Relaxed point defects in La3Zn3SbAs2O3 (C2/m)

Each is one defect in a periodic cell, named by the atoms that it adds and removes. Nearby atoms may have rearranged, and its site needn't be the most stable one. Unless it was free, the lattice is the bulk crystal's, which may come from another functional.

Zn in place of one As atom (As11La18O18Sb6Zn19, charge +3), loosely relaxed in r2SCAN:
72
Lattice="0 -12.4676 0 10.8067 -6.2338 0.0354 1.2373 -6.2338 10.8737" pbc="T T T"
O 8.489 -14.551 0.907
O 4.788 -12.469 0.889
O 8.413 -10.403 0.888
O 1.17 -10.337 0.888
O 4.785 -8.332 0.876
O 1.173 -6.289 0.9
O 8.414 -6.223 0.892
O 4.806 -4.159 0.874
O 1.197 -2.081 0.858
La 9.593 -12.421 1.441
La 2.444 -8.335 1.437
La 9.565 -16.65 1.455
La 5.99 -14.568 1.488
La 2.404 -12.473 1.48
La 5.983 -10.38 1.476
La 9.576 -8.319 1.462
La 6.015 -6.239 1.453
La 2.393 -4.145 1.481
As 7.165 -16.622 3.652
As 3.564 -14.563 3.654
As 3.569 -10.354 3.698
As 10.719 -10.287 3.698
As 7.147 -8.331 3.669
Sb 3.611 -6.248 3.734
Sb 10.764 -18.683 3.787
Sb 7.233 -12.451 3.762
Zn 10.815 -14.49 4.192
Zn 8.203 -18.727 4.425
Zn 4.637 -12.502 4.421
Zn 1.154 -5.959 4.387
Zn 4.841 -16.493 4.565
Zn 8.218 -14.678 4.626
Zn 1.286 -14.642 4.576
Zn 8.423 -10.248 4.598
Zn 4.863 -8.423 4.58
Zn 1.342 -10.467 4.653
Zn 7.158 -16.609 6.346
Zn 3.596 -14.665 6.329
Zn 7.194 -8.425 6.348
Zn 3.657 -10.267 6.36
Zn 10.762 -10.255 6.381
Zn 10.985 -18.757 6.524
Zn 7.391 -12.426 6.498
Zn 3.843 -6.27 6.466
Zn 10.809 -14.722 6.803
Sb 1.25 -6.261 7.007
Sb 8.449 -18.727 7.139
As 8.442 -14.592 7.12
Sb 4.849 -12.484 7.116
As 4.856 -16.627 7.184
As 1.286 -14.59 7.191
As 1.314 -10.431 7.179
As 8.467 -10.369 7.23
As 4.897 -8.339 7.227
La 9.654 -20.792 9.399
La 6.028 -18.71 9.402
La 2.45 -16.61 9.387
La 9.626 -16.638 9.404
La 6.042 -14.571 9.386
La 2.437 -12.489 9.409
La 9.612 -12.447 9.393
La 6.056 -10.373 9.392
La 2.479 -8.331 9.386
O 10.838 -22.889 9.993
O 7.259 -20.779 10.025
O 3.61 -18.688 9.989
O 10.845 -18.681 9.987
O 7.242 -16.615 9.998
O 3.652 -14.57 9.976
O 10.825 -14.55 9.976
O 7.248 -12.494 9.977
O 3.616 -10.397 10.009

Zn in place of one As atom (As11La18O18Sb6Zn19, charge -1), loosely relaxed in r2SCAN:
72
Lattice="0 -12.4676 0 10.8067 -6.2338 0.0354 1.2373 -6.2338 10.8737" pbc="T T T"
O 8.32 -14.57 0.848
O 4.791 -12.465 0.919
O 1.209 -10.397 0.865
O 8.396 -10.367 0.902
O 4.844 -8.328 0.889
O 8.408 -6.259 0.91
O 1.226 -6.174 0.853
O 4.81 -4.154 0.889
O 1.197 -2.064 0.894
La 9.554 -16.575 1.499
La 5.967 -14.568 1.502
La 2.41 -12.457 1.487
La 9.641 -12.528 1.508
La 6.008 -10.382 1.528
La 2.36 -8.308 1.502
La 9.589 -8.334 1.538
La 6.027 -6.25 1.494
La 2.404 -4.132 1.495
Zn 10.757 -14.573 3.598
As 7.108 -16.643 3.701
As 3.551 -14.544 3.691
As 3.538 -10.334 3.732
As 7.212 -8.359 3.709
Sb 3.687 -6.216 3.748
Sb 10.814 -18.601 3.829
Sb 7.222 -12.515 3.816
As 10.808 -10.432 3.751
Zn 1.168 -6.395 4.325
Zn 8.246 -18.707 4.405
Zn 8.555 -14.803 4.406
Zn 4.647 -12.457 4.404
Zn 1.238 -14.656 4.544
Zn 4.835 -16.489 4.57
Zn 8.476 -10.321 4.559
Zn 4.89 -8.425 4.554
Zn 1.268 -10.181 4.728
Zn 10.708 -14.7 6.159
Zn 7.188 -16.472 6.353
Zn 3.586 -14.654 6.358
Zn 3.577 -10.277 6.405
Zn 10.795 -10.319 6.392
Zn 7.199 -8.426 6.368
Zn 7.41 -12.52 6.522
Zn 3.758 -6.224 6.477
Zn 11.007 -18.68 6.556
Sb 8.436 -18.692 7.137
Sb 4.839 -12.473 7.136
Sb 1.21 -6.282 7.114
As 4.858 -16.61 7.215
As 1.26 -14.573 7.181
As 8.459 -10.389 7.227
As 4.871 -8.321 7.207
As 8.466 -14.589 7.315
As 1.257 -10.359 7.305
La 9.632 -20.788 9.379
La 6.022 -18.694 9.411
La 2.434 -16.609 9.381
La 9.648 -16.587 9.412
La 6.059 -14.566 9.401
La 2.425 -12.459 9.388
La 9.622 -12.493 9.404
La 6.043 -10.368 9.396
La 2.441 -8.316 9.389
O 10.826 -22.837 10.016
O 7.201 -20.771 10.005
O 3.648 -18.689 9.999
O 10.848 -18.733 10.028
O 7.211 -16.648 10.039
O 3.612 -14.543 10.009
O 7.229 -12.453 10.007
O 3.662 -10.36 10.011
O 10.851 -14.551 10.062

Zn in place of one As atom (As11La18O18Sb6Zn19, charge -3), loosely relaxed in r2SCAN:
72
Lattice="0 -12.4676 0 10.8067 -6.2338 0.0354 1.2373 -6.2338 10.8737" pbc="T T T"
O 1.249 -10.486 0.841
O 8.306 -14.576 0.877
O 4.805 -12.489 0.914
O 8.374 -10.345 0.911
O 4.884 -8.318 0.9
O 8.374 -6.279 0.929
O 1.242 -6.151 0.86
O 4.806 -4.146 0.908
O 1.208 -2.081 0.881
La 5.988 -14.568 1.52
La 2.417 -12.479 1.483
La 5.998 -10.379 1.54
La 6.011 -6.244 1.533
La 2.396 -4.132 1.505
La 9.626 -16.559 1.579
La 9.67 -12.546 1.597
La 2.306 -8.324 1.57
La 9.588 -8.332 1.553
Zn 10.795 -14.554 3.506
As 7.153 -16.596 3.736
As 3.568 -14.563 3.717
As 3.582 -10.381 3.69
As 10.764 -10.324 3.705
As 7.164 -8.318 3.727
Sb 10.81 -18.695 3.811
Sb 7.19 -12.466 3.805
Sb 3.584 -6.209 3.784
Zn 0.941 -6.329 4.277
Zn 8.248 -18.689 4.417
Zn 8.624 -14.662 4.398
Zn 4.65 -12.457 4.393
Zn 1.196 -10.136 4.391
Zn 4.852 -16.536 4.543
Zn 1.233 -14.646 4.529
Zn 4.833 -8.414 4.54
Zn 8.449 -10.275 4.551
Zn 10.761 -14.69 6.046
Zn 3.526 -10.306 6.342
Zn 7.222 -16.452 6.371
Zn 3.591 -14.674 6.377
Zn 10.817 -10.331 6.352
Zn 7.195 -8.432 6.385
Zn 11.049 -18.677 6.527
Zn 7.428 -12.538 6.513
Zn 3.737 -6.241 6.503
Sb 4.851 -12.484 7.14
Sb 1.202 -6.287 7.149
Sb 8.458 -18.703 7.153
As 4.878 -16.626 7.222
As 1.264 -14.594 7.199
As 8.479 -10.397 7.226
As 4.861 -8.353 7.195
As 8.507 -14.577 7.338
As 1.26 -10.376 7.291
La 9.656 -20.8 9.426
La 6.024 -18.701 9.408
La 2.449 -16.623 9.39
La 9.672 -16.592 9.431
La 6.058 -14.568 9.427
La 2.407 -12.461 9.405
La 9.628 -12.485 9.444
La 6.048 -10.37 9.408
La 2.43 -8.333 9.372
O 7.21 -20.779 10.009
O 3.674 -18.727 9.985
O 7.204 -16.663 10.038
O 3.608 -14.552 10.041
O 7.211 -12.434 10.025
O 3.677 -10.36 10.014
O 10.847 -22.827 10.059
O 10.844 -18.747 10.059
O 10.86 -14.543 10.063

Zn in place of one As atom (As11La18O18Sb6Zn19, charge +2, atomic moments summing to 0.5 μB), loosely relaxed in r2SCAN:
72
Lattice="0 -12.4676 0 10.8067 -6.2338 0.0354 1.2373 -6.2338 10.8737" pbc="T T T"
O 8.473 -14.55 0.906
O 4.798 -12.474 0.911
O 1.181 -10.362 0.878
O 8.405 -10.396 0.895
O 4.797 -8.329 0.882
O 1.212 -6.234 0.867
O 8.419 -6.211 0.899
O 4.82 -4.152 0.88
O 1.199 -2.065 0.864
La 9.63 -12.426 1.444
La 2.416 -8.324 1.447
La 9.578 -16.625 1.463
La 5.994 -14.571 1.497
La 2.413 -12.473 1.475
La 5.987 -10.38 1.507
La 9.578 -8.316 1.48
La 6.029 -6.231 1.468
La 2.4 -4.121 1.471
As 7.2 -16.589 3.697
As 3.581 -14.546 3.666
As 3.529 -10.343 3.72
As 10.741 -10.276 3.683
As 7.151 -8.336 3.678
Sb 3.65 -6.222 3.721
Sb 10.78 -18.68 3.79
Sb 7.278 -12.495 3.795
Zn 10.86 -14.45 3.972
Zn 1.171 -5.974 4.331
Zn 8.215 -18.722 4.414
Zn 4.654 -12.478 4.425
Zn 4.865 -16.475 4.563
Zn 1.294 -14.638 4.571
Zn 8.441 -10.259 4.584
Zn 4.856 -8.426 4.576
Zn 8.396 -14.712 4.727
Zn 1.27 -10.405 4.695
Zn 3.591 -14.665 6.339
Zn 7.139 -16.579 6.375
Zn 3.609 -10.281 6.378
Zn 10.777 -10.304 6.371
Zn 7.188 -8.43 6.351
Zn 10.989 -18.759 6.53
Zn 10.691 -14.823 6.458
Zn 7.388 -12.453 6.523
Zn 3.785 -6.279 6.467
Sb 1.183 -6.346 6.97
Sb 8.441 -18.724 7.139
Sb 4.838 -12.485 7.13
As 4.827 -16.643 7.191
As 1.273 -14.609 7.186
As 1.272 -10.431 7.238
As 8.469 -10.375 7.226
As 4.88 -8.343 7.219
As 8.402 -14.599 7.265
La 9.656 -20.795 9.4
La 6.022 -18.71 9.416
La 2.447 -16.616 9.376
La 9.635 -16.617 9.406
La 6.034 -14.578 9.396
La 2.432 -12.477 9.39
La 9.612 -12.462 9.392
La 6.055 -10.365 9.391
La 2.459 -8.33 9.384
O 10.85 -22.885 9.996
O 7.26 -20.775 10.026
O 3.609 -18.689 9.981
O 10.846 -18.698 9.991
O 7.222 -16.633 10.028
O 3.631 -14.565 9.982
O 10.829 -14.537 10.011
O 7.239 -12.48 9.995
O 3.635 -10.379 9.997

Zn in place of one As atom (As11La18O18Sb6Zn19, charge -2, atomic moments summing to 0.5 μB), loosely relaxed in r2SCAN:
72
Lattice="0 -12.4676 0 10.8067 -6.2338 0.0354 1.2373 -6.2338 10.8737" pbc="T T T"
O 8.314 -14.573 0.858
O 4.799 -12.477 0.92
O 1.233 -10.447 0.852
O 8.384 -10.36 0.903
O 4.858 -8.321 0.898
O 8.398 -6.264 0.917
O 1.236 -6.164 0.86
O 4.808 -4.152 0.902
O 1.201 -2.072 0.886
La 9.593 -16.563 1.537
La 5.979 -14.572 1.508
La 2.415 -12.471 1.487
La 6.002 -10.378 1.528
La 2.334 -8.327 1.53
La 9.585 -8.337 1.54
La 6.024 -6.249 1.506
La 2.399 -4.131 1.496
La 9.66 -12.537 1.553
Zn 10.789 -14.568 3.554
As 7.135 -16.619 3.719
As 3.562 -14.554 3.703
As 3.553 -10.358 3.714
As 10.785 -10.375 3.733
As 7.181 -8.342 3.72
Sb 10.817 -18.641 3.818
Sb 7.206 -12.49 3.807
Sb 3.625 -6.216 3.766
Zn 1.052 -6.354 4.302
Zn 8.246 -18.701 4.412
Zn 8.593 -14.731 4.381
Zn 4.648 -12.453 4.397
Zn 1.236 -14.646 4.536
Zn 4.846 -16.513 4.555
Zn 8.46 -10.302 4.558
Zn 1.225 -10.15 4.601
Zn 4.852 -8.422 4.551
Zn 10.714 -14.677 6.108
Zn 7.204 -16.457 6.361
Zn 3.593 -14.665 6.364
Zn 3.546 -10.294 6.378
Zn 10.804 -10.321 6.376
Zn 7.197 -8.429 6.377
Zn 11.028 -18.681 6.544
Zn 7.414 -12.528 6.517
Zn 3.748 -6.231 6.491
Sb 8.447 -18.697 7.145
Sb 4.843 -12.479 7.14
Sb 1.207 -6.28 7.128
As 4.869 -16.618 7.219
As 1.267 -14.583 7.192
As 8.469 -10.396 7.227
As 4.864 -8.338 7.202
As 8.481 -14.579 7.332
As 1.254 -10.366 7.291
La 9.644 -20.802 9.398
La 6.023 -18.694 9.413
La 2.447 -16.615 9.384
La 9.663 -16.591 9.42
La 6.062 -14.569 9.42
La 2.414 -12.457 9.399
La 9.625 -12.488 9.422
La 6.052 -10.373 9.407
La 2.434 -8.329 9.38
O 10.844 -22.834 10.037
O 7.205 -20.773 10.006
O 3.66 -18.713 9.993
O 10.844 -18.747 10.042
O 7.214 -16.656 10.035
O 3.611 -14.543 10.022
O 7.224 -12.448 10.013
O 3.673 -10.36 10.009
O 10.854 -14.547 10.058

Zn in place of one Sb atom (As12La18O18Sb5Zn19, charge +1), loosely relaxed in r2SCAN:
72
Lattice="0 -12.4676 0 10.8067 -6.2338 0.0354 1.2373 -6.2338 10.8737" pbc="T T T"
O 8.421 -14.554 0.897
O 4.758 -12.475 0.896
O 1.155 -10.453 0.929
O 8.423 -10.397 0.895
O 4.786 -8.353 0.867
O 1.19 -6.232 0.921
O 8.36 -6.231 0.875
O 4.796 -4.125 0.875
O 1.157 -2.014 0.928
La 9.534 -16.624 1.504
La 5.985 -14.553 1.485
La 2.411 -12.467 1.512
La 9.612 -12.469 1.5
La 5.986 -10.396 1.493
La 2.376 -8.353 1.513
La 9.534 -8.313 1.517
La 5.965 -6.245 1.468
La 2.381 -4.117 1.516
As 7.084 -8.383 3.636
As 7.103 -16.569 3.654
As 3.546 -14.533 3.706
As 3.536 -10.39 3.708
As 10.773 -14.707 3.791
Sb 7.223 -12.475 3.778
As 10.771 -10.259 3.782
Sb 3.552 -6.23 3.752
Zn 10.557 -18.7 4.05
Zn 8.157 -18.729 4.114
Zn 4.669 -12.46 4.407
Zn 1.007 -6.266 4.428
Zn 4.816 -16.536 4.566
Zn 8.44 -14.682 4.577
Zn 8.435 -10.269 4.565
Zn 4.804 -8.415 4.556
Zn 1.301 -14.581 4.658
Zn 1.276 -10.476 4.667
Zn 7.251 -16.55 6.334
Zn 7.241 -8.383 6.315
Zn 11.353 -18.651 6.385
Zn 3.665 -14.676 6.375
Zn 10.813 -14.67 6.414
Zn 3.652 -10.252 6.373
Zn 10.805 -10.267 6.421
Zn 7.425 -12.467 6.516
Zn 3.811 -6.236 6.491
Sb 8.705 -18.706 6.805
Sb 4.866 -12.467 7.148
Sb 1.26 -6.234 7.137
As 4.931 -16.634 7.202
As 1.347 -14.566 7.236
As 8.482 -14.575 7.233
As 8.477 -10.36 7.227
As 4.934 -8.307 7.196
As 1.362 -10.329 7.307
La 9.673 -20.785 9.388
La 6.048 -18.699 9.382
La 2.454 -16.616 9.423
La 9.674 -16.599 9.39
La 6.049 -14.565 9.385
La 2.433 -12.459 9.432
La 9.612 -12.466 9.39
La 6.047 -10.353 9.394
La 2.463 -8.295 9.429
O 10.835 -22.838 10.02
O 7.276 -20.725 9.986
O 3.681 -18.683 10.013
O 10.837 -18.704 10.023
O 7.265 -16.671 9.99
O 3.628 -14.578 10.042
O 10.829 -14.552 10.031
O 7.21 -12.463 9.993
O 3.635 -10.347 10.05

Zn in place of one Sb atom (As12La18O18Sb5Zn19, charge +3), loosely relaxed in r2SCAN:
72
Lattice="0 -12.4676 0 10.8067 -6.2338 0.0354 1.2373 -6.2338 10.8737" pbc="T T T"
O 8.422 -14.564 0.876
O 4.762 -12.475 0.877
O 1.164 -10.456 0.915
O 8.429 -10.379 0.877
O 4.806 -8.334 0.864
O 1.199 -6.236 0.898
O 8.465 -6.235 0.927
O 4.803 -4.139 0.866
O 1.164 -2.019 0.906
La 9.569 -16.575 1.47
La 5.987 -14.551 1.464
La 2.437 -12.475 1.474
La 9.614 -12.469 1.458
La 5.989 -10.387 1.474
La 9.563 -8.358 1.475
La 2.389 -8.342 1.49
La 6.002 -6.24 1.465
La 2.389 -4.134 1.492
As 7.173 -16.559 3.674
As 10.742 -14.598 3.717
As 3.561 -14.54 3.673
Sb 7.199 -12.462 3.745
As 3.558 -10.392 3.655
As 10.751 -10.318 3.723
As 7.17 -8.359 3.655
Sb 3.586 -6.232 3.727
Zn 10.617 -18.705 4.265
Zn 7.966 -18.701 4.391
Zn 4.658 -12.467 4.412
Zn 1.05 -6.236 4.41
Zn 4.834 -16.55 4.576
Zn 1.316 -14.737 4.568
Zn 8.436 -14.624 4.6
Zn 8.439 -10.305 4.585
Zn 1.326 -10.171 4.561
Zn 4.826 -8.396 4.566
Zn 3.659 -14.646 6.328
Zn 3.664 -10.294 6.322
Zn 7.192 -16.472 6.364
Zn 10.764 -14.618 6.377
Zn 10.771 -10.326 6.376
Zn 7.191 -8.478 6.35
Zn 7.406 -12.47 6.492
Zn 3.815 -6.237 6.468
Zn 11.095 -18.716 6.799
Sb 8.516 -18.713 6.958
As 1.302 -14.596 7.105
Sb 4.862 -12.473 7.141
As 1.297 -10.361 7.077
Sb 1.261 -6.246 7.117
As 4.884 -16.614 7.197
As 8.475 -14.56 7.234
As 8.477 -10.39 7.229
As 4.889 -8.333 7.186
La 9.649 -20.807 9.382
La 6.028 -18.702 9.378
La 2.455 -16.627 9.41
La 9.649 -16.59 9.382
La 6.055 -14.561 9.385
La 2.466 -12.47 9.433
La 9.635 -12.465 9.409
La 6.059 -10.369 9.388
La 2.461 -8.307 9.402
O 10.85 -22.83 10.004
O 7.263 -20.741 9.98
O 3.664 -18.704 9.988
O 10.844 -18.699 9.962
O 7.261 -16.659 9.987
O 3.606 -14.564 10.014
O 10.851 -14.579 10.006
O 7.256 -12.465 10.004
O 3.603 -10.367 10.009

Zn in place of one Sb atom (As12La18O18Sb5Zn19, charge -1), loosely relaxed in r2SCAN:
72
Lattice="0 -12.4676 0 10.8067 -6.2338 0.0354 1.2373 -6.2338 10.8737" pbc="T T T"
O 8.394 -14.528 0.913
O 4.803 -12.48 0.91
O 1.24 -10.354 0.857
O 8.416 -10.398 0.918
O 4.818 -8.315 0.886
O 8.35 -6.252 0.893
O 1.199 -6.211 0.909
O 4.794 -4.145 0.914
O 1.179 -2.043 0.923
La 5.997 -14.566 1.514
La 9.616 -12.476 1.527
La 2.385 -12.435 1.523
La 5.994 -10.389 1.511
La 2.403 -8.316 1.485
La 6.002 -6.241 1.496
La 2.378 -4.118 1.519
La 9.615 -16.657 1.562
La 9.566 -8.299 1.555
Zn 10.746 -18.664 3.731
As 7.199 -16.648 3.718
As 10.795 -14.591 3.733
As 3.62 -10.346 3.679
As 7.113 -8.39 3.687
As 3.482 -14.541 3.753
Sb 7.206 -12.495 3.796
As 10.785 -10.288 3.78
Sb 3.585 -6.212 3.774
Zn 8.397 -18.853 4.221
Zn 1.248 -10.511 4.235
Zn 4.642 -12.471 4.398
Zn 1.03 -6.226 4.409
Zn 4.858 -16.507 4.563
Zn 8.47 -14.689 4.556
Zn 8.449 -10.294 4.566
Zn 4.836 -8.401 4.578
Zn 1.125 -14.461 4.68
Zn 11.16 -18.736 6.218
Zn 3.557 -10.258 6.335
Zn 7.209 -8.38 6.343
Zn 7.237 -16.543 6.367
Zn 3.571 -14.669 6.391
Zn 10.845 -14.72 6.356
Zn 10.812 -10.265 6.426
Zn 7.404 -12.467 6.531
Zn 3.797 -6.226 6.522
Sb 8.564 -18.706 7.039
Sb 4.841 -12.464 7.134
Sb 1.24 -6.254 7.132
As 4.9 -16.61 7.217
As 8.503 -14.566 7.222
As 1.282 -10.414 7.212
As 8.469 -10.362 7.241
As 4.886 -8.327 7.215
As 1.281 -14.577 7.331
La 9.673 -20.788 9.426
La 6.049 -18.707 9.412
La 2.458 -16.601 9.395
La 9.673 -16.603 9.417
La 6.057 -14.552 9.396
La 9.626 -12.461 9.419
La 2.41 -12.448 9.402
La 6.043 -10.363 9.418
La 2.44 -8.319 9.413
O 7.229 -20.776 10.023
O 3.653 -18.702 10.017
O 10.847 -18.693 10.046
O 7.245 -16.635 10.011
O 3.67 -14.53 10.01
O 10.839 -14.539 10.044
O 7.222 -12.453 10.003
O 3.638 -10.345 10.04
O 10.844 -22.885 10.067

Zn in place of one Sb atom (As12La18O18Sb5Zn19, charge -3), loosely relaxed in r2SCAN:
72
Lattice="0 -12.4676 0 10.8067 -6.2338 0.0354 1.2373 -6.2338 10.8737" pbc="T T T"
O 8.387 -14.516 0.923
O 4.861 -12.468 0.918
O 8.387 -10.427 0.922
O 1.252 -10.321 0.862
O 4.812 -8.303 0.908
O 1.204 -6.235 0.898
O 8.323 -6.235 0.907
O 4.813 -4.17 0.907
O 1.257 -2.159 0.855
La 6.004 -14.562 1.541
La 6.002 -10.379 1.545
La 2.396 -8.322 1.504
La 6.013 -6.238 1.524
La 2.398 -4.154 1.505
La 9.641 -16.694 1.633
La 2.334 -12.477 1.564
La 9.613 -12.469 1.553
La 9.634 -8.248 1.63
Zn 10.807 -18.709 3.544
As 7.167 -16.602 3.733
As 3.558 -14.57 3.706
As 10.772 -14.557 3.731
As 3.542 -10.355 3.714
As 10.775 -10.37 3.735
As 7.171 -8.309 3.739
Sb 7.188 -12.453 3.817
Sb 3.601 -6.23 3.805
Zn 8.545 -18.693 4.262
Zn 1.107 -14.412 4.329
Zn 1.095 -10.532 4.306
Zn 4.616 -12.462 4.396
Zn 1.03 -6.233 4.399
Zn 4.865 -8.45 4.545
Zn 4.861 -16.492 4.551
Zn 8.447 -14.654 4.559
Zn 8.453 -10.263 4.565
Zn 11.055 -18.699 6.053
Zn 3.533 -14.681 6.346
Zn 7.224 -16.577 6.37
Zn 10.846 -14.72 6.368
Zn 3.513 -10.271 6.35
Zn 10.849 -10.229 6.37
Zn 7.224 -8.356 6.371
Zn 3.805 -6.252 6.546
Zn 7.405 -12.466 6.551
Sb 4.833 -12.476 7.128
Sb 1.238 -6.246 7.134
Sb 8.537 -18.706 7.162
As 4.883 -16.614 7.227
As 8.494 -14.578 7.232
As 8.496 -10.364 7.234
As 4.887 -8.356 7.228
As 1.264 -14.542 7.259
As 1.244 -10.42 7.269
La 9.676 -20.787 9.445
La 6.045 -18.698 9.439
La 2.447 -16.594 9.401
La 9.68 -16.608 9.446
La 6.052 -14.557 9.405
La 2.401 -12.463 9.376
La 6.056 -10.376 9.405
La 2.447 -8.339 9.397
La 9.643 -12.462 9.45
O 7.22 -20.804 10.035
O 3.632 -18.701 10.029
O 7.216 -16.596 10.038
O 3.673 -14.53 10.014
O 7.227 -12.468 10.01
O 3.673 -10.404 10.013
O 10.852 -22.883 10.081
O 10.861 -18.7 10.058
O 10.848 -14.508 10.082

Zn in place of one Sb atom (As12La18O18Sb5Zn19, charge +2, atomic moments summing to 0.5 μB), loosely relaxed in r2SCAN:
72
Lattice="0 -12.4676 0 10.8067 -6.2338 0.0354 1.2373 -6.2338 10.8737" pbc="T T T"
O 8.418 -14.557 0.885
O 4.763 -12.477 0.884
O 1.154 -10.457 0.917
O 8.42 -10.391 0.889
O 4.79 -8.342 0.863
O 1.191 -6.235 0.906
O 8.405 -6.233 0.892
O 4.794 -4.132 0.866
O 1.16 -2.011 0.916
La 9.543 -16.598 1.483
La 5.984 -14.554 1.471
La 2.429 -12.468 1.493
La 9.612 -12.47 1.484
La 5.981 -10.39 1.479
La 2.376 -8.349 1.5
La 9.542 -8.338 1.486
La 5.982 -6.24 1.459
La 2.379 -4.127 1.505
As 7.111 -8.378 3.647
As 7.133 -16.571 3.665
As 3.55 -14.54 3.688
As 3.531 -10.397 3.684
Sb 3.562 -6.23 3.74
As 10.763 -14.663 3.76
Sb 7.209 -12.472 3.758
As 10.759 -10.277 3.754
Zn 10.556 -18.707 4.115
Zn 8.064 -18.726 4.251
Zn 4.659 -12.467 4.404
Zn 1.023 -6.247 4.419
Zn 4.822 -16.546 4.575
Zn 8.44 -14.662 4.582
Zn 1.299 -14.632 4.618
Zn 1.274 -10.367 4.636
Zn 8.432 -10.287 4.571
Zn 4.798 -8.41 4.562
Zn 3.66 -14.663 6.347
Zn 3.652 -10.271 6.342
Zn 7.216 -8.423 6.337
Zn 7.229 -16.514 6.352
Zn 10.798 -14.634 6.393
Zn 10.796 -10.294 6.396
Zn 11.261 -18.678 6.501
Zn 7.412 -12.47 6.499
Zn 3.813 -6.234 6.48
Sb 8.631 -18.707 6.874
Sb 4.86 -12.469 7.14
Sb 1.263 -6.234 7.129
As 4.91 -16.622 7.198
As 1.33 -14.582 7.179
As 8.483 -14.565 7.229
As 8.478 -10.375 7.22
As 1.332 -10.331 7.214
As 4.909 -8.319 7.19
La 9.663 -20.797 9.382
La 6.035 -18.698 9.375
La 2.451 -16.625 9.41
La 9.664 -16.595 9.389
La 6.049 -14.562 9.382
La 2.447 -12.462 9.425
La 9.619 -12.461 9.392
La 6.05 -10.363 9.384
La 2.454 -8.298 9.415
O 10.843 -22.835 10.01
O 7.266 -20.731 9.979
O 3.669 -18.693 10
O 10.839 -18.703 10.001
O 7.262 -16.667 9.984
O 3.61 -14.574 10.025
O 10.835 -14.56 10.013
O 7.228 -12.464 9.993
O 3.613 -10.353 10.03

Zn in place of one Sb atom (As12La18O18Sb5Zn19, charge -2, atomic moments summing to 0.5 μB), loosely relaxed in r2SCAN:
72
Lattice="0 -12.4676 0 10.8067 -6.2338 0.0354 1.2373 -6.2338 10.8737" pbc="T T T"
O 8.388 -14.516 0.914
O 4.837 -12.474 0.91
O 8.401 -10.415 0.916
O 1.244 -10.334 0.856
O 4.815 -8.307 0.896
O 1.203 -6.224 0.9
O 8.34 -6.244 0.9
O 4.806 -4.159 0.906
O 1.225 -2.111 0.876
La 6.002 -14.563 1.529
La 2.358 -12.458 1.541
La 9.615 -12.472 1.54
La 5.999 -10.385 1.536
La 2.399 -8.321 1.499
La 6.011 -6.239 1.515
La 2.389 -4.136 1.513
La 9.629 -16.674 1.599
La 9.606 -8.274 1.593
Zn 10.784 -18.691 3.613
As 7.179 -16.626 3.729
As 3.516 -14.553 3.731
As 10.787 -14.575 3.735
As 3.579 -10.352 3.698
As 7.149 -8.346 3.714
Sb 7.201 -12.475 3.809
As 10.783 -10.326 3.758
Sb 3.593 -6.222 3.789
Zn 8.481 -18.778 4.252
Zn 1.173 -10.529 4.297
Zn 4.634 -12.466 4.397
Zn 1.031 -6.229 4.402
Zn 1.113 -14.435 4.535
Zn 4.856 -16.499 4.558
Zn 8.462 -14.675 4.556
Zn 8.452 -10.279 4.562
Zn 4.853 -8.426 4.558
Zn 11.084 -18.711 6.128
Zn 3.537 -10.259 6.341
Zn 7.227 -16.56 6.367
Zn 3.55 -14.679 6.374
Zn 10.843 -14.716 6.363
Zn 10.829 -10.251 6.403
Zn 7.215 -8.37 6.355
Zn 7.403 -12.467 6.542
Zn 3.801 -6.237 6.531
Sb 8.536 -18.709 7.115
Sb 4.833 -12.47 7.133
Sb 1.241 -6.249 7.135
As 4.891 -16.612 7.223
As 8.497 -14.572 7.228
As 1.262 -10.417 7.235
As 8.481 -10.363 7.236
As 4.887 -8.338 7.22
As 1.268 -14.558 7.284
La 9.676 -20.79 9.434
La 6.042 -18.702 9.423
La 2.455 -16.593 9.394
La 9.676 -16.6 9.429
La 6.057 -14.558 9.398
La 2.402 -12.458 9.383
La 9.629 -12.462 9.433
La 6.051 -10.366 9.405
La 2.45 -8.333 9.395
O 7.226 -20.788 10.029
O 3.637 -18.7 10.022
O 7.23 -16.616 10.03
O 3.671 -14.526 10.013
O 7.22 -12.46 10.009
O 3.657 -10.383 10.024
O 10.852 -22.886 10.073
O 10.852 -18.695 10.051
O 10.848 -14.52 10.064
